Relaxed surfaces of ScNiAl (Imma)

Miller indices refer to the conventional cell with roughly a = 5.2 Å, b = 5.1 Å, c = 7.0 Å. A slab's termination, or an adsorbate's site, needn't be the most stable one. Unless it was free, the lattice is the bulk crystal's, which may come from another functional.

A (101) slab (16 Al, 16 Ni and 16 Sc atoms), relaxed in r2SCAN:
48
Lattice="5.15 0 0 0 8.6292 0 0 0 31.485" pbc="T T F"
Sc 1.287 3.503 7.834
Al 1.287 0.478 7.898
Sc 3.862 7.223 8
Al 3.862 2.023 9.215
Al 1.287 6.362 9.288
Ni 2.653 4.229 9.683
Ni 5.072 4.229 9.683
Ni 2.595 8.451 9.801
Ni 5.13 8.451 9.801
Sc 1.287 2.099 10.781
Sc 3.862 6.34 10.998
Al 1.287 4.951 11.611
Al 3.862 0.671 11.66
Sc 3.862 3.475 12.143
Sc 1.287 7.844 12.169
Al 1.287 3.316 13.633
Ni 2.584 1.189 13.718
Ni 5.141 1.189 13.718
Ni 0.004 5.493 13.675
Ni 2.571 5.493 13.675
Al 3.862 7.643 13.672
Sc 3.862 3.223 15.196
Sc 1.287 7.508 15.218
Al 1.287 1.797 15.75
Al 3.862 6.098 15.735
Sc 3.862 0.387 16.266
Sc 1.287 4.672 16.289
Al 1.287 0.253 17.813
Ni 2.579 2.402 17.81
Ni 5.146 2.402 17.81
Ni 0.009 6.706 17.767
Ni 2.566 6.706 17.767
Al 3.862 4.58 17.852
Sc 3.862 0.052 19.316
Sc 1.287 4.42 19.342
Al 1.287 7.225 19.825
Al 3.862 2.944 19.874
Sc 1.287 1.556 20.487
Sc 3.862 5.796 20.704
Ni 0.02 8.074 21.684
Ni 2.555 8.074 21.684
Ni 0.078 3.666 21.802
Ni 2.497 3.666 21.802
Al 3.862 1.533 22.197
Al 1.287 5.873 22.27
Sc 1.287 0.672 23.485
Al 3.862 7.417 23.587
Sc 3.862 4.393 23.651

A (101) slab (8 Al, 8 Ni and 8 Sc atoms), relaxed in r2SCAN with the first 8 atoms held:
24
Lattice="5.0246 0 0 -2.3853 4.4223 0 0 0 29.9712" pbc="T T F"
Al 1.467 3.623 12.156
Sc 1.362 0.687 12.715
Ni 4 0.612 14.229
Ni 0.295 2.823 14.229
Al 2.807 2.823 14.229
Sc 1.613 0.537 15.742
Al -0.878 2.023 16.302
Sc 1.656 3.509 16.861
Sc 1.355 3.69 7.593
Al 1.226 0.768 7.887
Sc 3.82 2.218 8.671
Ni 5.014 0 10.046
Ni 1.315 2.22 10.046
Al 2.483 0.018 10.084
Sc -1.062 2.133 11.627
Ni 2.941 1.24 18.326
Ni -0.761 3.456 18.326
Al 0.414 1.252 18.404
Sc 1.947 3.336 19.945
Al 1.865 0.387 20.366
Sc -0.632 1.877 21.227
Ni 1.873 1.928 22.235
Ni -1.873 4.069 22.235
Al 0.673 4.096 22.649

A (211) slab (20 Al, 20 Ni and 20 Sc atoms), relaxed in r2SCAN:
60
Lattice="8.6054 0 0 2.4414 9.7481 0 0 0 25.8827" pbc="T T F"
Ni 3.934 7.888 7.998
Sc 7.136 4.541 8.307
Sc 8.408 9.467 8.316
Al 10.261 7.193 8.449
Al 9.063 2.34 8.509
Al 5.031 2.525 8.522
Al 6.223 7.407 8.509
Sc 3.96 5.331 8.648
Sc 2.762 0.419 8.658
Ni 11.002 9.587 8.814
Ni 9.752 4.68 8.867
Ni 8.27 6.605 9.699
Ni 7.067 1.698 9.769
Sc 2.749 3.101 10.49
Sc 3.976 7.957 10.47
Al 4.849 1.048 10.687
Al 6.096 5.917 10.693
Al 0.684 1.071 10.773
Ni 5.514 3.484 10.779
Al 1.877 5.953 10.776
Ni 6.751 8.365 10.768
Sc 8.333 3.907 10.99
Sc 9.549 8.769 11.006
Ni 2.778 0.355 11.876
Ni 3.996 5.225 11.861
Sc 7.031 1.734 12.621
Sc 8.248 6.598 12.657
Ni 1.221 2.111 12.941
Al 1.829 4.546 12.941
Al 6.137 4.551 12.941
Ni 2.441 6.985 12.941
Al 3.054 9.425 12.941
Al 7.351 9.42 12.942
Sc 5.24 7.373 13.226
Sc 4.016 2.488 13.261
Ni 8.269 3.868 14.007
Ni 9.492 8.746 14.022
Sc 2.714 0.315 14.893
Sc 3.939 5.202 14.877
Ni 5.533 0.738 15.104
Al 1.758 3.152 15.11
Ni 6.737 5.605 15.114
Al 3.006 8.017 15.106
Al 6.198 3.175 15.196
Al 7.392 8.054 15.19
Sc 8.298 1.122 15.392
Sc 9.512 6.014 15.412
Ni 3.98 2.525 16.114
Ni 5.218 7.366 16.184
Ni 3.736 9.291 17.016
Ni 2.486 4.384 17.069
Sc 8.284 3.803 17.225
Sc 9.528 8.64 17.235
Al 6.016 1.697 17.361
Al 1.984 1.882 17.374
Al 7.265 6.564 17.374
Al 3.227 6.777 17.434
Sc 5.08 4.504 17.567
Sc 6.353 9.429 17.576
Ni 9.554 6.083 17.885

A (100) slab (10 Al, 10 Ni and 10 Sc atoms), relaxed in r2SCAN with the first 12 atoms held:
30
Lattice="5.15 0 0 0 6.8943 0 0 0 26.5767" pbc="T T F"
Al 3.862 1.724 11.342
Al 1.287 5.171 11.342
Ni 0 0 12.64
Ni 2.575 0 12.64
Sc 1.287 2.517 12.64
Sc 3.862 4.377 12.64
Al 3.862 1.724 13.937
Al 1.287 5.171 13.937
Sc 1.287 0.93 15.234
Ni 0 3.447 15.234
Ni 2.575 3.447 15.234
Sc 3.862 5.964 15.234
Sc 1.287 2.315 7.386
Sc 3.862 4.579 7.386
Ni 0 0 7.982
Ni 2.575 0 7.982
Al 3.862 1.915 8.632
Al 1.287 4.979 8.632
Sc 1.287 0.939 10.063
Ni 0 3.447 10.081
Ni 2.575 3.447 10.081
Sc 3.862 5.956 10.063
Al 3.862 1.938 16.615
Al 1.287 4.956 16.615
Ni 0 0 17.368
Ni 2.575 0 17.368
Sc 1.287 2.298 18.168
Sc 3.862 4.596 18.168
Al 3.862 0.966 19.142
Al 1.287 5.928 19.142

A (110) slab (16 Al, 16 Ni and 16 Sc atoms), relaxed in r2SCAN:
48
Lattice="5.0246 0 0 0.5894 10.0319 0 0 0 29.5221" pbc="T T F"
Al 3.252 9.975 7.48
Ni 0.246 0.089 7.84
Sc 1.306 2.533 8.328
Sc 1.611 7.708 8.352
Al 4.088 6.263 9.186
Al 3.804 1.389 9.283
Ni 4.286 8.787 9.316
Ni 4.08 3.895 9.513
Sc 1.319 0.011 10.193
Sc 1.615 5.006 10.224
Al 0.203 2.521 11.125
Ni 2.683 2.536 11.141
Al 0.451 7.531 11.074
Ni 2.957 7.533 11.086
Sc 3.739 0.056 11.991
Sc 4.044 5.079 12.003
Ni 1.639 6.299 12.918
Al 1.797 8.799 12.925
Ni 1.353 1.282 12.952
Al 1.514 3.798 12.951
Sc 3.991 2.486 13.843
Sc 4.289 7.502 13.826
Ni 0.046 0.03 14.763
Al 2.557 0.025 14.759
Ni 0.33 5.063 14.759
Al 2.844 5.068 14.763
Sc 1.41 2.607 15.679
Sc 1.702 7.623 15.696
Al 3.887 1.295 16.571
Ni 4.048 3.811 16.57
Al 4.194 6.326 16.598
Ni 4.352 8.826 16.605
Sc 1.357 0.014 17.52
Sc 1.662 5.037 17.531
Al 0.173 2.572 18.397
Ni 2.718 2.557 18.381
Al 0.514 7.594 18.448
Ni 3.033 7.592 18.436
Sc 3.786 0.087 19.298
Sc 4.082 5.081 19.329
Ni 1.321 1.197 20.009
Al 1.596 3.704 20.239
Ni 1.704 6.338 20.207
Al 1.902 8.862 20.336
Sc 4.095 2.56 21.195
Sc 4.379 7.417 21.17
Ni 5.155 5.004 21.682
Al 2.739 5.15 22.042

A (301) slab (28 Al, 28 Ni and 28 Sc atoms), relaxed in r2SCAN:
84
Lattice="10.2999 0 0 -2.575 10.662 0 0 0 26.6451" pbc="T T F"
Al 9.011 1.28 7.424
Sc 9.015 4.877 7.67
Sc 3.868 5.24 7.868
Al 3.845 8.031 8.225
Al -1.271 7.784 8.273
Sc 1.27 0.331 8.682
Sc 6.448 0.341 8.703
Ni 0.043 2.847 8.669
Ni 7.691 2.854 8.672
Ni 2.573 2.914 8.763
Ni 5.152 2.92 8.768
Al 1.26 4.901 9.081
Al 6.471 4.906 9.083
Sc 6.442 8.923 9.073
Sc 1.286 8.891 9.254
Al 3.859 1.161 9.859
Al 9.015 1.153 10.01
Ni 5.123 6.709 10.037
Ni -0.024 6.704 10.129
Ni 2.61 6.691 10.052
Ni 7.741 6.723 10.117
Sc 3.865 4.184 10.63
Sc 9.012 4.215 10.615
Al -1.302 8.796 10.698
Al 3.881 8.784 10.707
Sc 1.291 2.393 11.014
Sc 6.435 2.403 11.016
Ni 0.013 0.003 11.727
Ni 7.709 0.008 11.725
Al 1.301 5.316 11.674
Al 6.424 5.325 11.678
Ni 0.006 10.649 11.678
Ni 2.572 10.653 11.671
Sc 1.283 8.244 12.235
Sc 6.442 8.262 12.178
Al 3.869 1.927 12.486
Al 9.007 1.972 12.501
Sc -1.292 6.442 12.672
Sc 3.866 6.454 12.662
Ni 0 3.975 13.323
Ni 2.577 3.959 13.3
Ni 5.15 3.975 13.323
Ni 7.723 3.991 13.345
Al -1.287 9.306 13.323
Al 3.862 9.306 13.323
Sc 1.292 1.508 13.973
Sc 6.434 1.496 13.984
Al 1.293 5.978 14.144
Al 6.431 6.023 14.159
Sc 6.442 10.368 14.41
Sc 1.283 10.35 14.467
Ni -0.013 7.947 14.918
Ni 2.591 7.942 14.92
Al 3.876 2.625 14.967
Al 8.999 2.634 14.971
Ni 5.153 7.959 14.975
Ni 7.719 7.963 14.967
Sc 3.865 5.547 15.629
Sc -1.291 5.557 15.631
Al -1.273 9.816 15.947
Al 3.844 9.828 15.938
Sc 1.288 3.735 16.03
Sc 6.435 3.766 16.015
Ni 0.024 1.246 16.516
Ni 2.559 1.227 16.528
Ni 5.177 1.242 16.608
Ni 7.69 1.259 16.593
Al 1.285 6.797 16.635
Al 6.441 6.789 16.786
Sc 6.439 9.721 17.392
Al 3.829 3.044 17.562
Al 9.04 3.049 17.564
Sc 1.283 9.689 17.572
Ni 5.148 5.03 17.877
Ni 7.727 5.036 17.882
Sc 3.852 7.609 17.942
Ni -0.043 5.103 17.976
Ni 2.609 5.096 17.973
Sc -1.27 7.619 17.963
Al 1.271 0.166 18.372
Al 3.88 10.581 18.42
Sc 6.432 2.71 18.777
Sc 1.285 3.073 18.975
Al 1.289 6.67 19.221

A (001) slab (20 Al, 20 Ni and 20 Sc atoms), relaxed in r2SCAN:
60
Lattice="5.15 0 0 0 10.3793 0 0 0 32.1357" pbc="T T F"
Ni 2.649 0.002 7.804
Ni 5.076 0.002 7.804
Sc 3.862 2.436 8.282
Sc 3.862 7.944 8.28
Al 1.287 1.349 9.236
Al 1.287 3.911 9.171
Al 1.287 6.469 9.169
Al 1.287 9.032 9.236
Sc 3.862 -0.001 10.017
Sc 3.862 5.189 10.022
Ni 2.598 2.625 10.858
Ni 5.127 2.625 10.858
Ni 2.598 7.753 10.855
Ni 5.127 7.753 10.855
Sc 1.287 5.192 11.822
Sc 1.287 0.003 11.884
Al 3.862 1.308 12.636
Al 3.862 3.895 12.638
Al 3.862 6.486 12.633
Al 3.862 9.071 12.629
Sc 1.287 2.625 13.392
Sc 1.287 7.757 13.392
Ni 0.003 5.195 14.345
Ni 2.572 5.195 14.345
Ni 2.576 10.374 14.347
Ni 5.149 10.374 14.347
Sc 3.862 2.583 15.287
Sc 3.862 7.797 15.273
Al 1.287 1.298 16.058
Al 1.287 3.892 16.068
Al 1.287 6.487 16.078
Al 1.287 9.082 16.068
Sc 3.862 5.201 16.849
Sc 3.862 10.367 16.863
Ni 0.003 2.589 17.791
Ni 2.572 2.589 17.791
Ni 2.576 7.79 17.789
Ni 5.149 7.79 17.789
Sc 1.287 0.027 18.743
Sc 1.287 5.16 18.744
Al 3.862 1.299 19.503
Al 3.862 3.89 19.498
Al 3.862 6.476 19.5
Al 3.862 9.093 19.506
Sc 1.287 2.593 20.314
Sc 1.287 7.782 20.252
Ni 2.598 0.031 21.281
Ni 5.127 0.031 21.281
Ni 2.598 5.159 21.278
Ni 5.127 5.159 21.278
Sc 3.862 2.596 22.113
Sc 3.862 7.785 22.119
Al 1.287 6.435 22.899
Al 1.287 9.131 22.9
Al 1.287 1.316 22.966
Al 1.287 3.874 22.965
Sc 3.862 5.349 23.854
Sc 3.862 10.22 23.855
Ni 2.649 7.783 24.332
Ni 5.076 7.783 24.332

A (103) slab (20 Al, 20 Ni and 20 Sc atoms), relaxed in r2SCAN:
60
Lattice="8.8945 0 0 2.9819 9.8589 0 0 0 25.4064" pbc="T T F"
Al 6.292 2.148 7.496
Sc 2.33 3.345 8.26
Sc 3.681 8.291 8.316
Al 8.731 1.398 8.448
Al 10.267 6.305 8.468
Sc 8.013 4.321 8.646
Sc 9.422 9.228 8.603
Ni 4.422 1.388 8.74
Ni 5.158 3.794 8.755
Ni 5.942 6.369 8.812
Ni 6.62 8.67 8.803
Al 2.179 0.692 9.462
Al 3.681 5.611 9.503
Sc 6.616 2.031 10.367
Sc 8.11 6.964 10.357
Ni 0.779 2.471 10.53
Ni 1.511 4.904 10.544
Ni 2.285 7.393 10.542
Ni 3.025 9.843 10.531
Al 4.45 0.002 10.699
Al 5.94 4.929 10.708
Sc 5.237 7.834 10.831
Sc 3.724 2.911 10.854
Al 8.232 4.23 11.621
Al 9.738 9.166 11.592
Sc 2.257 0.656 12.524
Sc 3.762 5.595 12.546
Ni 5.287 1.091 12.703
Al 1.584 3.55 12.708
Ni 6.029 3.552 12.704
Ni 6.778 6.02 12.703
Al 3.078 8.49 12.699
Ni 7.528 8.489 12.703
Sc 8.318 1.526 12.882
Sc 9.795 6.446 12.86
Al 3.818 2.875 13.815
Al 5.325 7.811 13.785
Sc 8.32 4.207 14.575
Sc 9.833 9.13 14.553
Al 6.125 2.18 14.707
Al 7.617 7.112 14.699
Ni 1.637 2.198 14.875
Ni 2.378 4.647 14.864
Ni 3.151 7.137 14.862
Ni 3.883 9.57 14.877
Sc 3.959 0.151 15.039
Sc 5.446 5.077 15.05
Al 8.396 1.49 15.944
Al 9.876 6.429 15.903
Ni 6.937 3.37 16.604
Ni 7.615 5.672 16.594
Ni 6.153 0.793 16.666
Ni 8.399 8.247 16.652
Sc 4.134 2.813 16.803
Sc 5.544 7.72 16.761
Al 3.29 5.736 16.939
Al 1.844 0.784 16.958
Sc 9.876 3.75 17.09
Sc 11.227 8.695 17.146
Al 4.283 0.034 17.91

A (121) slab (20 Al, 20 Ni and 20 Sc atoms), relaxed in r2SCAN:
60
Lattice="8.6292 0 0 -2.3871 9.7615 0 0 0 25.8373" pbc="T T F"
Al 5.254 6.869 7.555
Sc 1.12 8.034 8.232
Sc 2.334 3.366 8.254
Al -0.589 3.818 8.514
Al -1.811 8.724 8.505
Ni -1.257 6.276 8.7
Ni 3.281 6.292 8.682
Ni 0.065 1.533 8.834
Ni 4.44 1.549 8.762
Sc 5.207 4.221 8.798
Sc 3.993 9.324 8.787
Al 2.239 0.659 9.524
Al 0.983 5.547 9.611
Sc 5.389 6.842 10.412
Sc 6.617 2.03 10.457
Ni 3.121 4.889 10.737
Al 2.503 7.359 10.722
Ni 1.924 9.749 10.709
Al 3.697 2.487 10.772
Ni 7.438 4.832 10.75
Ni -2.371 9.744 10.751
Sc 0.828 2.891 10.987
Sc -0.389 7.806 10.975
Al 5.269 4.224 11.848
Al 4.082 9.114 11.814
Sc 2.305 0.593 12.601
Sc 1.11 5.472 12.617
Al 8.032 1.082 12.919
Ni 3.113 3.525 12.926
Ni 7.437 3.52 12.93
Al 6.839 5.963 12.919
Ni 1.935 8.4 12.911
Ni 6.241 8.405 12.908
Sc 5.13 1.571 13.236
Sc 3.938 6.453 13.22
Al 0.967 2.811 14.023
Al -0.22 7.702 13.99
Sc 5.437 4.119 14.863
Sc 4.22 9.034 14.851
Ni 3.125 2.177 15.129
Ni 7.42 2.182 15.086
Al 2.546 4.567 15.116
Ni 1.928 7.037 15.101
Ni 6.24 7.094 15.087
Al 1.351 9.438 15.066
Sc 0.819 0.134 15.38
Sc -0.341 5.083 15.425
Al 4.065 6.378 16.226
Al 5.197 1.504 16.313
Ni 7.371 0.631 17.003
Sc -0.158 7.704 17.04
Ni 2.996 0.614 17.075
Sc 1.056 2.601 17.051
Ni 6.305 5.65 17.138
Ni 1.768 5.634 17.155
Al 6.859 3.201 17.333
Al 5.637 8.107 17.324
Sc 3.929 3.891 17.605
Sc 2.715 8.559 17.584
Al -0.206 5.056 18.283
